Relaxed crystal structures

Rb2PbSn (C2/c), relaxed in r2SCAN+rVV10:
{"group": "C2/c", "cell": {"a": 14.679, "b": 7.604, "c": 13.679, "beta": 114.62}, "sites": [["Rb", "8f", 0.3577, 0.6723, 0.35], ["Rb", "8f", 0.6413, 0.9162, 0.4616], ["Sn", "8f", 0.4267, 0.1669, 0.3013], ["Pb", "8f", 0.5907, 0.437, 0.3628]]}

Cs4Pb8Sn (I4mm), relaxed in r2SCAN+rVV10:
{"group": "I4mm", "cell": {"a": 10.927, "c": 9.801}, "sites": [["Cs", "8d", 0.2946, 0, 0.5], ["Pb", "8d", 0.2174, 0, 0.0999], ["Pb", "8c", 0.1447, 0.1447, 0.8371], ["Sn", "2a", 0, 0, 0.2864]]}

Cs6Pb3SnTe (P63mc), relaxed in r2SCAN+rVV10:
{"group": "P6_3mc", "cell": {"a": 11.531, "c": 9.749}, "sites": [["Cs", "6c", 0.1335, 0.8665, 0.52], ["Cs", "6c", 0.5371, 0.4629, 0.2971], ["Pb", "6c", 0.2436, 0.7564, 0.1368], ["Sn", "2b", "1/3", "2/3", 0.3888], ["Te", "2a", 0, 0, 0.2761]]}

CsRbPbSn (C2/c), relaxed in r2SCAN+rVV10:
{"group": "C2/c", "cell": {"a": 15.217, "b": 7.703, "c": 13.981, "beta": 116.28}, "sites": [["Cs", "8f", 0.3569, 0.6821, 0.3519], ["Rb", "8f", 0.6395, 0.9188, 0.4596], ["Sn", "8f", 0.4321, 0.1786, 0.3032], ["Pb", "8f", 0.5913, 0.4452, 0.3603]]}

CsRbPbSn (C2/c), relaxed in r2SCAN+rVV10:
{"group": "C2/c", "cell": {"a": 14.867, "b": 7.713, "c": 13.999, "beta": 113.73}, "sites": [["Rb", "8f", 0.357, 0.6623, 0.3464], ["Cs", "8f", 0.6435, 0.9143, 0.4678], ["Sn", "8f", 0.4241, 0.1594, 0.2945], ["Pb", "8f", 0.585, 0.4268, 0.3625]]}

Cs3RbPb2Sn2 (Cc), relaxed in r2SCAN+rVV10:
{"group": "Cc", "cell": {"a": 15.173, "b": 7.78, "c": 14.034, "beta": 114.99}, "sites": [["Cs", "4a", 0.357, 0.6804, 0.352], ["Cs", "4a", 0.6427, 0.3215, 0.6474], ["Rb", "4a", 0.6397, 0.9202, 0.4611], ["Cs", "4a", 0.3566, 0.0888, 0.5407], ["Sn", "4a", 0.4336, 0.1727, 0.305], ["Sn", "4a", 0.5715, 0.8248, 0.7004], ["Pb", "4a", 0.5873, 0.4448, 0.3577], ["Pb", "4a", 0.4087, 0.5686, 0.6402]]}

Cs3RbPb2Sn2 (C2), relaxed in r2SCAN+rVV10:
{"group": "C2", "cell": {"a": 15.189, "b": 7.769, "c": 14.045, "beta": 114.89}, "sites": [["Cs", "4c", 0.3571, 0.679, 0.1022], ["Cs", "4c", 0.6432, 0.3238, 0.399], ["Rb", "4c", 0.6363, 0.9227, 0.2088], ["Cs", "4c", 0.3534, 0.0909, 0.2866], ["Sn", "4c", 0.4288, 0.1732, 0.0495], ["Sn", "4c", 0.5677, 0.8306, 0.4464], ["Pb", "4c", 0.5873, 0.438, 0.1098], ["Pb", "4c", 0.4098, 0.5661, 0.3917]]}

Cs3RbPb2SnSi (Cc), relaxed in r2SCAN+rVV10:
{"group": "Cc", "cell": {"a": 14.926, "b": 7.589, "c": 13.877, "beta": 114.28}, "sites": [["Cs", "4a", 0.357, 0.6809, 0.352], ["Cs", "4a", 0.6577, 0.3423, 0.6658], ["Rb", "4a", 0.6315, 0.9183, 0.4666], ["Cs", "4a", 0.3616, 0.1081, 0.5312], ["Si", "4a", 0.4379, 0.1537, 0.2941], ["Sn", "4a", 0.573, 0.8499, 0.7068], ["Pb", "4a", 0.5817, 0.4155, 0.3678], ["Pb", "4a", 0.4083, 0.5892, 0.6451]]}

Pb3Yb2SnTe6 (P3m1), relaxed in r2SCAN+rVV10:
{"group": "P3m1", "cell": {"a": 4.518, "c": 22.311}, "sites": [["Yb", "1a", 0, 0, 0], ["Te", "1b", "1/3", "2/3", 0.0784], ["Pb", "1c", "2/3", "1/3", 0.1663], ["Te", "1a", 0, 0, 0.2517], ["Pb", "1b", "1/3", "2/3", 0.3373], ["Te", "1c", "2/3", "1/3", 0.4248], ["Yb", "1a", 0, 0, 0.5037], ["Te", "1b", "1/3", "2/3", 0.5822], ["Pb", "1c", "2/3", "1/3", 0.6702], ["Te", "1a", 0, 0, 0.7559], ["Sn", "1b", "1/3", "2/3", 0.8368], ["Te", "1c", "2/3", "1/3", 0.9205]]}

SrPb3YbSnTe6 (P3m1), relaxed in r2SCAN+rVV10:
{"group": "P3m1", "cell": {"a": 4.57, "c": 22.493}, "sites": [["Yb", "1a", 0, 0, 0], ["Te", "1b", "1/3", "2/3", 0.077], ["Pb", "1c", "2/3", "1/3", 0.1632], ["Te", "1a", 0, 0, 0.2466], ["Pb", "1b", "1/3", "2/3", 0.3308], ["Te", "1c", "2/3", "1/3", 0.4152], ["Sr", "1a", 0, 0, 0.5036], ["Te", "1b", "1/3", "2/3", 0.5917], ["Pb", "1c", "2/3", "1/3", 0.6765], ["Te", "1a", 0, 0, 0.7609], ["Sn", "1b", "1/3", "2/3", 0.8398], ["Te", "1c", "2/3", "1/3", 0.9222]]}

Cs3RbPb2Sn2 (Ibca), relaxed in r2SCAN+rVV10:
{"group": "Ibca", "cell": {"a": 11.802, "b": 12.236, "c": 19.875}, "sites": [["Rb", "8d", 0.25, 0.3905, 0], ["Cs", "8c", 0.3581, 0, 0.25], ["Cs", "16f", 0.3883, 0.1283, 0.8776], ["Sn", "16f", 0.0629, 0.1459, 0.9288], ["Pb", "16f", 0.1139, 0.312, 0.821]]}

Cs2PbSn (Ibca), relaxed in r2SCAN+rVV10:
{"group": "Ibca", "cell": {"a": 11.994, "b": 12.288, "c": 19.923}, "sites": [["Cs", "8d", 0.25, 0.3934, 0], ["Cs", "8c", 0.3574, 0, 0.25], ["Cs", "16f", 0.386, 0.1285, 0.879], ["Sn", "16f", 0.0622, 0.1469, 0.9255], ["Pb", "16f", 0.112, 0.3123, 0.818]]}

Cs3RbPb2Sn2 (P23), relaxed in r2SCAN+rVV10:
{"group": "P23", "cell": {"a": 14.477}, "sites": [["Rb", "4e", 0.3374, 0.3374, 0.3374], ["Rb", "4e", 0.8371, 0.8371, 0.8371], ["Cs", "12j", 0.3357, 0.1479, 0.0666], ["Cs", "12j", 0.6428, 0.8349, 0.5643], ["Pb", "4e", 0.0751, 0.0751, 0.0751], ["Sn", "4e", 0.5719, 0.5719, 0.5719], ["Sn", "12j", 0.0694, 0.3204, 0.4246], ["Pb", "12j", 0.079, 0.176, 0.5731]]}
